Relaxed crystal structures

Ti2Si (I4/mmm), relaxed in r2SCAN:
{"group": "I4/mmm", "cell": {"a": 2.767, "c": 12.054}, "sites": [["Ti", "4e", 0, 0, 0.3445], ["Si", "2a", 0, 0, 0]]}

Ti2Si (I4/mmm), relaxed in PBEsol:
{"group": "I4/mmm", "cell": {"a": 2.737, "c": 11.952}, "sites": [["Ti", "4e", 0, 0, 0.3426], ["Si", "2a", 0, 0, 0]]}
